Relaxed crystal structures

Dy4InSe3 (I4/mmm), relaxed in r2SCAN+rVV10:
{"group": "I4/mmm", "cell": {"a": 5.833, "c": 11.679}, "sites": [["Dy", "4c", 0, 0.5, 0], ["Dy", "4e", 0, 0, 0.2534], ["In", "2a", 0, 0, 0], ["Se", "2b", 0, 0, 0.5], ["Se", "4d", 0, 0.5, 0.25]]}

Nd4As3S (I4/mmm), relaxed in r2SCAN+rVV10:
{"group": "I4/mmm", "cell": {"a": 5.948, "c": 11.886}, "sites": [["Nd", "4c", 0, 0.5, 0], ["Nd", "4e", 0, 0, 0.25], ["As", "2a", 0, 0, 0], ["As", "4d", 0, 0.5, 0.25], ["S", "2b", 0, 0, 0.5]]}

Nd4AlSe3 (I4/mmm), relaxed in r2SCAN+rVV10:
{"group": "I4/mmm", "cell": {"a": 6.003, "c": 12.067}, "sites": [["Nd", "4c", 0, 0.5, 0], ["Nd", "4e", 0, 0, 0.2511], ["Al", "2a", 0, 0, 0], ["Se", "2b", 0, 0, 0.5], ["Se", "4d", 0, 0.5, 0.25]]}
